Relaxed surfaces of ZrSb2 (I4/mcm)

Miller indices refer to the conventional cell with roughly a = 6.8 Å, c = 6.2 Å. A slab's termination, or an adsorbate's site, needn't be the most stable one. Unless it was free, the lattice is the bulk crystal's, which may come from another functional.

A (110) slab (24 Sb and 12 Zr atoms), relaxed in PBEsol:
36
Lattice="5.693 0 0 -0.9173 10.3361 0 0 0 29.3883" pbc="T T F"
Sb 2.031 1.275 7.95
Sb 4.418 6.443 7.95
Sb 0.372 3.869 8.759
Sb 2.76 9.037 8.759
Zr 4.866 1.289 9.805
Zr 3.217 3.875 9.804
Zr 1.561 6.457 9.805
Zr -0.089 9.043 9.804
Sb 2.02 1.293 10.898
Sb 4.407 6.461 10.898
Sb 4.856 3.107 12.236
Sb 1.573 4.644 12.236
Sb 1.551 8.275 12.236
Sb 3.961 9.812 12.236
Sb 2.018 1.296 13.821
Sb 4.406 6.464 13.821
Zr 4.864 1.291 14.693
Zr 3.216 3.877 14.695
Zr 1.559 6.459 14.693
Zr -0.089 9.046 14.695
Sb 0.37 3.872 15.568
Sb 2.758 9.04 15.568
Sb 0.815 0.524 17.152
Sb 3.225 2.062 17.152
Sb 3.203 5.692 17.152
Sb -0.08 7.23 17.152
Sb 0.368 3.875 18.49
Sb 2.756 9.043 18.49
Zr 4.864 1.293 19.584
Zr 3.215 3.879 19.583
Zr 1.559 6.461 19.584
Zr -0.09 9.047 19.583
Sb 2.016 1.299 20.629
Sb 4.404 6.467 20.629
Sb 0.357 3.893 21.438
Sb 2.745 9.061 21.438

A (112) slab (20 Sb and 10 Zr atoms), relaxed in PBEsol:
30
Lattice="5.693 0 0 0 9.5922 0 0 0 26.8698" pbc="T T F"
Sb 1.194 2.398 7.682
Sb 5.204 5.743 8.058
Sb 5.204 8.646 8.058
Zr 2.421 4.916 8.328
Zr 2.421 9.472 8.328
Sb 4.116 2.398 8.841
Sb 2.549 7.194 10.14
Zr 4.2 0.033 10.835
Zr 4.2 4.763 10.835
Sb 1.345 0.978 10.871
Sb 1.345 3.818 10.871
Sb 0.119 7.194 11.612
Sb 4.171 2.398 12.7
Zr 0.091 4.811 13.435
Sb 2.938 5.757 13.435
Sb 2.938 8.632 13.435
Zr 0.091 9.578 13.435
Sb 1.704 2.398 14.17
Sb 0.063 7.194 15.258
Zr 1.675 0.033 16.035
Sb 4.53 0.978 15.998
Sb 4.53 3.818 15.998
Zr 1.675 4.763 16.035
Sb 3.326 7.194 16.729
Sb 1.759 2.398 18.029
Zr 3.454 4.916 18.541
Zr 3.454 9.472 18.541
Sb 0.671 5.743 18.812
Sb 0.671 8.646 18.812
Sb 4.681 2.398 19.188

A (211) slab (20 Sb and 10 Zr atoms), relaxed in PBEsol with the first 10 atoms held:
30
Lattice="5.693 0 0 -0.7353 9.1158 0 0 0 27.2358" pbc="T T F"
Sb 4.872 4.232 11.302
Zr 2.479 8.343 11.579
Zr 0.826 6.145 12.938
Sb 4.862 1.141 13.214
Sb 2.02 3.435 13.469
Sb 3.673 6.658 13.767
Sb 0.831 8.952 14.021
Zr 4.867 3.948 14.298
Zr 3.214 1.751 15.657
Sb 0.821 5.862 15.934
Sb 0.871 6.225 7.606
Sb 0.652 0.809 7.758
Sb 3.722 3.071 8.053
Zr 3.876 5.974 8.519
Sb 2.564 8.714 8.543
Zr 0.857 3.606 8.818
Zr 4.942 1.423 10.304
Sb -0.377 7.734 10.571
Sb 2.28 5.382 10.69
Sb 2.1 1.96 10.993
Sb 3.593 8.134 16.243
Sb 3.413 4.711 16.545
Sb 0.377 2.36 16.665
Zr 0.751 8.67 16.931
Zr 4.836 6.488 18.418
Sb 3.129 1.38 18.693
Zr 1.817 4.119 18.717
Sb 1.971 7.022 19.183
Sb 0.083 0.169 19.477
Sb 4.822 3.869 19.63
